Relaxed structures: P-421m BaS3(100) on I4/mmm Ba2SnO4(001)

3 cells of BaS3(100) on 5 of Ba2SnO4(001), with [001] along [010]; the film is strained by +0.5% and −0.5% in the plane and −0.4% along its normal. The learned potential PET-MAD placed the film on the substrate, for up to three pairs of terminations. DFT then relaxed up to 6 Å on each side of the interface, with the rest of the substrate held and the rest of the film rigid, and the same atoms of each slab alone.

The interface (48 Ba, 60 O, 54 S and 15 Sn atoms), relaxed in r2SCAN+rVV10:
177
Lattice="4.1438 0 0 0 20.719 0 0 0 53.76" pbc="T T F"
O 4.139 0.004 6.953
O 4.139 4.147 6.953
O 4.139 8.291 6.953
O 4.139 12.435 6.953
O 4.139 16.579 6.953
Ba 2.072 2.072 7.05
Ba 2.072 6.216 7.05
Ba 2.072 10.36 7.05
Ba 2.072 14.504 7.05
Ba 2.072 18.647 7.05
O 2.069 0.001 8.995
Sn 4.14 0.001 8.992
O 4.142 2.074 8.995
O 2.069 4.144 8.995
Sn 4.14 4.145 8.992
O 4.142 6.217 8.995
O 2.069 8.288 8.995
Sn 4.14 8.289 8.992
O 4.142 10.361 8.995
O 2.069 12.432 8.995
Sn 4.14 12.432 8.992
O 4.142 14.505 8.995
O 2.069 16.576 8.995
Sn 4.14 16.576 8.992
O 4.142 18.649 8.995
Ba 2.067 2.071 10.937
Ba 2.067 6.215 10.937
Ba 2.067 10.359 10.937
Ba 2.067 14.503 10.937
Ba 2.067 18.647 10.937
O 4.143 0.005 11.061
O 4.143 4.149 11.061
O 4.143 8.293 11.061
O 4.143 12.436 11.061
O 4.143 16.58 11.061
O 2.072 2.072 13.557
O 2.072 6.216 13.557
O 2.072 10.36 13.557
O 2.072 14.503 13.557
O 2.072 18.647 13.557
Ba 0 0 13.682
Ba 0 4.144 13.682
Ba 0 8.288 13.682
Ba 0 12.431 13.682
Ba 0 16.575 13.682
O 2.072 0 15.628
O 0 2.072 15.628
Sn 2.072 2.072 15.628
O 2.072 4.144 15.628
O 0 6.216 15.628
Sn 2.072 6.216 15.628
O 2.072 8.288 15.628
O 0 10.36 15.628
Sn 2.072 10.36 15.628
O 2.072 12.431 15.628
O 0 14.503 15.628
Sn 2.072 14.503 15.628
O 2.072 16.575 15.628
O 0 18.647 15.628
Sn 2.072 18.647 15.628
Ba 0 0 17.575
Ba 0 4.144 17.575
Ba 0 8.288 17.575
Ba 0 12.431 17.575
Ba 0 16.575 17.575
O 2.072 2.072 17.699
O 2.072 6.216 17.699
O 2.072 10.36 17.699
O 2.072 14.503 17.699
O 2.072 18.647 17.699
O 4.143 4.112 20.174
O 4.131 8.332 20.225
O 4.13 12.388 20.202
O 4.141 16.634 20.191
Ba 2.07 2.037 20.327
Ba 2.064 6.237 20.31
Ba 2.06 10.352 20.331
Ba 2.063 14.501 20.302
Ba 2.07 18.676 20.345
O 0 20.692 20.267
O 2.07 4.148 22.213
Sn 4.14 4.149 22.227
O 4.133 6.223 22.2
O 4.132 14.507 22.176
O 2.068 16.584 22.248
Sn 4.139 16.579 22.248
O 4.135 2.059 22.284
O 2.057 8.291 22.302
Sn 4.128 8.285 22.307
O 2.056 12.443 22.255
Sn 4.127 12.439 22.27
O 4.115 10.361 22.352
O 4.138 18.65 22.372
O 2.071 20.704 22.353
Sn 4.142 20.709 22.364
Ba 2.058 14.528 24.146
Ba 2.046 2.142 24.165
Ba 2.073 6.172 24.179
Ba 2.014 10.402 24.215
O 0.01 4.199 24.251
O 4.138 12.529 24.318
O 0.008 16.491 24.28
Ba 2.071 18.563 24.284
O 4.139 8.18 24.368
O 0.015 0.019 24.458
S 2.592 16.553 26.994
S 2.575 2.722 27.222
S 2.658 9.589 27.185
S 1.377 17.733 28.196
Ba 0.49 0.572 28.267
S 1.39 4.04 28.275
S 1.46 10.89 28.265
Ba 0.557 14.506 28.428
Ba 0.569 7.604 28.453
S 2.496 19.043 29.413
S 2.544 5.308 29.488
S 2.567 12.212 29.471
S 2.718 1.794 30.461
S 2.702 15.685 30.524
S 2.725 8.783 30.552
S 3.841 0.593 31.725
Ba 0.563 4.051 31.666
Ba 0.581 11.011 31.699
Ba 0.545 17.926 31.703
S 3.848 7.527 31.772
S 3.829 14.442 31.755
S 2.708 6.274 32.956
S 2.708 13.18 32.956
S 2.708 20.086 32.956
S 2.524 2.825 33.943
S 2.524 9.732 33.943
S 2.524 16.638 33.943
Ba 0.536 0.637 35.156
S 1.415 4.091 35.163
Ba 0.536 7.544 35.156
S 1.415 10.998 35.163
Ba 0.536 14.45 35.156
S 1.415 17.904 35.163
S 2.527 5.361 36.375
S 2.527 12.267 36.375
S 2.527 19.173 36.375
S 2.706 1.9 37.366
S 2.706 8.807 37.366
S 2.706 15.713 37.366
S 3.817 0.634 38.583
Ba 0.555 4.091 38.583
S 3.817 7.54 38.583
Ba 0.555 10.997 38.583
S 3.817 14.447 38.583
Ba 0.555 17.903 38.583
S 2.708 6.274 39.801
S 2.708 13.18 39.801
S 2.708 20.086 39.801
S 2.524 2.825 40.788
S 2.524 9.732 40.788
S 2.524 16.638 40.788
Ba 0.516 0.659 42.033
S 1.392 4.089 41.974
Ba 0.516 7.565 42.033
S 1.392 10.996 41.974
Ba 0.516 14.472 42.033
S 1.392 17.902 41.974
S 2.526 5.34 43.19
S 2.526 12.246 43.19
S 2.526 19.152 43.19
S 2.663 1.764 44.357
S 2.663 8.67 44.357
S 2.663 15.576 44.357
Ba 0.521 4.136 45.258
Ba 0.521 11.043 45.258
Ba 0.521 17.949 45.258
S 3.782 0.461 45.595
S 3.782 7.367 45.595
S 3.782 14.273 45.595
S 2.67 6.068 46.734
S 2.67 12.975 46.734
S 2.67 19.881 46.734

The strained slab of P-421m BaS3(100) alone (18 Ba and 54 S atoms), relaxed in r2SCAN+rVV10:
72
Lattice="4.1438 0 0 0 20.719 0 0 0 33.6" pbc="T T F"
S 2.533 2.638 6.947
S 2.533 9.545 6.947
S 2.533 16.451 6.947
S 1.4 3.917 8.095
S 1.4 10.823 8.096
S 1.4 17.73 8.096
Ba 0.534 0.695 8.399
Ba 0.534 7.601 8.4
Ba 0.534 14.507 8.399
S 2.526 5.228 9.326
S 2.526 12.135 9.326
S 2.526 19.041 9.326
S 2.68 1.887 10.468
S 2.68 8.793 10.468
S 2.68 15.699 10.468
Ba 0.537 4.122 11.608
Ba 0.537 11.028 11.608
Ba 0.537 17.934 11.608
S 3.808 0.641 11.692
S 3.808 7.548 11.692
S 3.808 14.454 11.692
S 2.674 6.291 12.883
S 2.674 13.197 12.883
S 2.674 20.104 12.883
S 2.49 2.843 13.87
S 2.49 9.749 13.87
S 2.49 16.655 13.87
Ba 0.502 0.655 15.082
S 1.381 4.109 15.09
Ba 0.502 7.561 15.082
S 1.381 11.015 15.09
Ba 0.502 14.468 15.082
S 1.381 17.921 15.09
S 2.493 5.378 16.302
S 2.493 12.284 16.302
S 2.493 19.191 16.302
S 2.672 1.918 17.293
S 2.672 8.824 17.293
S 2.672 15.73 17.293
S 3.783 0.651 18.509
Ba 0.521 4.108 18.509
S 3.783 7.558 18.509
Ba 0.521 11.014 18.509
S 3.783 14.464 18.509
Ba 0.521 17.921 18.509
S 2.674 6.291 19.727
S 2.674 13.197 19.727
S 2.674 20.104 19.727
S 2.49 2.843 20.714
S 2.49 9.749 20.714
S 2.49 16.655 20.714
S 1.358 4.107 21.901
S 1.358 11.013 21.901
S 1.358 17.919 21.901
Ba 0.482 0.677 21.959
Ba 0.482 7.583 21.959
Ba 0.482 14.489 21.959
S 2.493 5.357 23.116
S 2.493 12.263 23.116
S 2.493 19.17 23.116
S 2.629 1.781 24.283
S 2.629 8.687 24.283
S 2.629 15.594 24.283
Ba 0.487 4.154 25.184
Ba 0.487 11.06 25.184
Ba 0.487 17.966 25.184
S 3.749 0.478 25.522
S 3.749 7.384 25.522
S 3.749 14.291 25.522
S 2.636 6.086 26.66
S 2.636 12.992 26.66
S 2.636 19.898 26.66
